Relaxed structures: Cmce P(010) on Fm-3m SrCl2(111)

6 cells of P(010) on 4 of SrCl2(111), with [001] along [1-21]; the film is strained by −0.2% and −4.9% in the plane and −0.1% along its normal. The learned potential PET-MAD placed the film on the substrate, for up to three pairs of terminations. DFT then relaxed up to 6 Å on each side of the interface, with the rest of the substrate held and the rest of the film rigid, and the same atoms of each slab alone.

The interface (Cl40P120Sr20), relaxed in r2SCAN+rVV10:
180
Lattice="0 8.5269 0 -9.846 0 0 0 0 60.48" pbc="T T F"
Cl -7.383 1.424 7.934
Cl -2.46 1.424 7.934
Cl -9.844 5.687 7.934
Cl -4.921 5.687 7.934
Sr -4.925 2.84 9.037
Sr -0.002 2.84 9.037
Sr -7.387 7.103 9.037
Sr -2.464 7.103 9.037
Cl -4.922 0.001 10.036
Cl 0.001 0.001 10.036
Cl -7.384 4.264 10.036
Cl -2.461 4.264 10.036
Cl -4.925 2.842 12.034
Cl -0.002 2.842 12.034
Cl -7.386 7.105 12.034
Cl -2.463 7.105 12.034
Sr -4.923 0 13.034
Sr 0 0 13.034
Sr -7.385 4.263 13.034
Sr -2.462 4.263 13.034
Cl -7.385 1.421 14.039
Cl -2.462 1.421 14.039
Cl -4.923 5.685 14.039
Cl 0 5.685 14.039
Cl -4.923 0 16.049
Cl 0 0 16.049
Cl -7.385 4.263 16.049
Cl -2.462 4.263 16.049
Sr -7.385 1.421 17.053
Sr -2.462 1.421 17.053
Sr -4.923 5.685 17.053
Sr 0 5.685 17.053
Cl -4.923 2.842 18.058
Cl 0 2.842 18.058
Cl -7.385 7.106 18.058
Cl -2.462 7.106 18.058
Cl -7.385 1.421 20.068
Cl -2.462 1.421 20.068
Cl -4.923 5.685 20.068
Cl 0 5.685 20.068
Sr -4.923 2.842 21.073
Sr 0 2.842 21.073
Sr -7.385 7.106 21.073
Sr -2.462 7.106 21.073
Cl -4.924 0 22.07
Cl -7.385 4.26 22.063
Cl -2.461 4.264 22.071
Cl 0 8.524 22.065
Cl -4.922 2.84 24.056
Cl -0.002 2.834 24.054
Cl -7.384 7.095 24.053
Cl -2.463 7.106 24.059
Sr -7.386 4.248 25.032
Sr -9.845 8.515 25.037
Sr -4.925 8.522 25.048
Sr -2.461 4.262 25.052
Cl -7.385 1.406 26.03
Cl -2.462 1.423 26.038
Cl -4.923 5.682 26.037
Cl -0.002 5.674 26.032
P -8.78 1.323 29.198
P -5.494 1.335 29.168
P -7.141 2.799 29.157
P -3.843 2.782 29.175
P -0.581 2.773 29.18
P -8.779 5.578 29.223
P -2.216 5.603 29.156
P -7.135 7.031 29.18
P -3.868 7.052 29.169
P -0.566 7.059 29.161
P -2.214 1.302 29.26
P -5.497 5.569 29.25
P -8.781 0.663 31.346
P -5.494 0.665 31.319
P -7.139 3.445 31.321
P -3.851 3.459 31.323
P -0.579 3.465 31.321
P -2.217 4.93 31.309
P -7.135 7.731 31.318
P -3.859 7.718 31.323
P -0.569 7.711 31.322
P -2.211 0.656 31.401
P -8.776 4.923 31.368
P -5.5 4.921 31.392
P -7.14 1.379 34.544
P -3.858 1.379 34.544
P -0.576 1.379 34.544
P -8.781 2.84 34.543
P -5.499 2.84 34.543
P -2.217 2.84 34.543
P -7.14 5.643 34.544
P -3.858 5.643 34.544
P -0.576 5.643 34.544
P -8.781 7.104 34.543
P -5.499 7.104 34.543
P -2.217 7.104 34.543
P -7.139 0.709 36.686
P -3.858 0.709 36.686
P -0.576 0.709 36.686
P -8.781 3.511 36.685
P -5.499 3.511 36.685
P -2.217 3.511 36.685
P -7.139 4.972 36.686
P -3.858 4.972 36.686
P -0.576 4.972 36.686
P -8.781 7.774 36.685
P -5.499 7.774 36.685
P -2.217 7.774 36.685
P -8.781 1.379 39.869
P -5.499 1.379 39.869
P -2.217 1.379 39.869
P -7.14 2.84 39.867
P -3.858 2.84 39.867
P -0.576 2.84 39.867
P -8.781 5.643 39.869
P -5.499 5.643 39.869
P -2.217 5.643 39.869
P -7.14 7.104 39.867
P -3.858 7.104 39.867
P -0.576 7.104 39.867
P -8.78 0.709 42.011
P -5.499 0.709 42.011
P -2.217 0.709 42.011
P -7.14 3.511 42.01
P -3.858 3.511 42.01
P -0.576 3.511 42.01
P -8.78 4.972 42.011
P -5.499 4.972 42.011
P -2.217 4.972 42.011
P -7.14 7.774 42.01
P -3.858 7.774 42.01
P -0.576 7.774 42.01
P -7.14 1.379 45.193
P -3.858 1.379 45.193
P -0.576 1.379 45.193
P -8.781 2.84 45.192
P -5.499 2.84 45.192
P -2.217 2.84 45.192
P -7.14 5.643 45.193
P -3.858 5.643 45.193
P -0.576 5.643 45.193
P -8.781 7.104 45.192
P -5.499 7.104 45.192
P -2.217 7.104 45.192
P -7.139 0.709 47.335
P -3.858 0.709 47.335
P -0.576 0.709 47.335
P -8.781 3.511 47.334
P -5.499 3.511 47.334
P -2.217 3.511 47.334
P -7.139 4.972 47.335
P -3.858 4.972 47.335
P -0.576 4.972 47.335
P -8.781 7.774 47.334
P -5.499 7.774 47.334
P -2.217 7.774 47.334
P -8.789 1.417 50.496
P -5.507 1.417 50.496
P -2.225 1.417 50.496
P -7.149 2.875 50.5
P -3.867 2.875 50.5
P -0.585 2.875 50.5
P -8.789 5.68 50.496
P -5.507 5.68 50.496
P -2.225 5.68 50.496
P -7.149 7.138 50.5
P -3.867 7.138 50.5
P -0.585 7.138 50.5
P -8.789 0.74 52.62
P -5.507 0.74 52.62
P -2.225 0.74 52.62
P -7.148 3.551 52.625
P -3.866 3.551 52.625
P -0.584 3.551 52.625
P -8.789 5.004 52.62
P -5.507 5.004 52.62
P -2.225 5.004 52.62
P -7.148 7.814 52.625
P -3.866 7.814 52.625
P -0.584 7.814 52.625

The strained slab of Cmce P(010) alone (P120), relaxed in r2SCAN+rVV10:
120
Lattice="0 8.5269 0 -9.846 0 0 0 0 38.4" pbc="T T F"
P -8.781 1.356 7.481
P -5.5 1.354 7.48
P -2.217 1.356 7.481
P -7.14 2.814 7.484
P -3.859 2.814 7.484
P -0.576 2.815 7.485
P -8.782 5.619 7.481
P -5.5 5.62 7.482
P -2.217 5.619 7.481
P -7.141 7.078 7.484
P -3.858 7.078 7.483
P -0.577 7.078 7.485
P -8.782 0.686 9.631
P -5.5 0.685 9.631
P -2.218 0.686 9.631
P -7.14 3.482 9.634
P -3.859 3.482 9.634
P -0.576 3.483 9.635
P -8.781 4.949 9.631
P -5.5 4.949 9.631
P -2.218 4.948 9.63
P -7.141 7.746 9.634
P -3.858 7.746 9.633
P -0.577 7.746 9.634
P -7.133 1.306 12.805
P -3.851 1.306 12.805
P -0.569 1.306 12.805
P -8.774 2.767 12.804
P -5.492 2.767 12.804
P -2.21 2.767 12.804
P -7.133 5.57 12.805
P -3.851 5.57 12.805
P -0.569 5.57 12.805
P -8.774 7.031 12.804
P -5.492 7.031 12.804
P -2.21 7.031 12.804
P -7.133 0.636 14.947
P -3.851 0.636 14.947
P -0.569 0.636 14.947
P -8.774 3.438 14.946
P -5.492 3.438 14.946
P -2.21 3.438 14.946
P -7.133 4.899 14.947
P -3.851 4.899 14.947
P -0.569 4.899 14.947
P -8.774 7.701 14.946
P -5.492 7.701 14.946
P -2.21 7.701 14.946
P -8.774 1.306 18.13
P -5.492 1.306 18.13
P -2.21 1.306 18.13
P -7.133 2.767 18.128
P -3.851 2.767 18.128
P -0.569 2.767 18.128
P -8.774 5.57 18.13
P -5.492 5.57 18.13
P -2.21 5.57 18.13
P -7.133 7.031 18.128
P -3.851 7.031 18.128
P -0.569 7.031 18.128
P -8.774 0.636 20.272
P -5.492 0.636 20.272
P -2.21 0.636 20.272
P -7.133 3.438 20.271
P -3.851 3.438 20.271
P -0.569 3.438 20.271
P -8.774 4.899 20.272
P -5.492 4.899 20.272
P -2.21 4.899 20.272
P -7.133 7.701 20.271
P -3.851 7.701 20.271
P -0.569 7.701 20.271
P -7.133 1.306 23.454
P -3.851 1.306 23.454
P -0.569 1.306 23.454
P -8.774 2.767 23.453
P -5.492 2.767 23.453
P -2.21 2.767 23.453
P -7.133 5.57 23.454
P -3.851 5.57 23.454
P -0.569 5.57 23.454
P -8.774 7.031 23.453
P -5.492 7.031 23.453
P -2.21 7.031 23.453
P -7.133 0.636 25.596
P -3.851 0.636 25.596
P -0.569 0.636 25.596
P -8.774 3.438 25.595
P -5.492 3.438 25.595
P -2.21 3.438 25.595
P -7.133 4.899 25.596
P -3.851 4.899 25.596
P -0.569 4.899 25.596
P -8.774 7.701 25.595
P -5.492 7.701 25.595
P -2.21 7.701 25.595
P -8.782 1.344 28.758
P -5.5 1.344 28.758
P -2.218 1.344 28.758
P -7.142 2.802 28.761
P -3.861 2.802 28.761
P -0.579 2.802 28.761
P -8.782 5.607 28.758
P -5.5 5.607 28.758
P -2.218 5.607 28.758
P -7.142 7.065 28.761
P -3.861 7.065 28.761
P -0.579 7.065 28.761
P -8.783 0.667 30.881
P -5.501 0.667 30.881
P -2.219 0.667 30.881
P -7.142 3.478 30.887
P -3.86 3.478 30.887
P -0.578 3.478 30.887
P -8.783 4.931 30.881
P -5.501 4.931 30.881
P -2.219 4.931 30.881
P -7.142 7.741 30.887
P -3.86 7.741 30.887
P -0.578 7.741 30.887
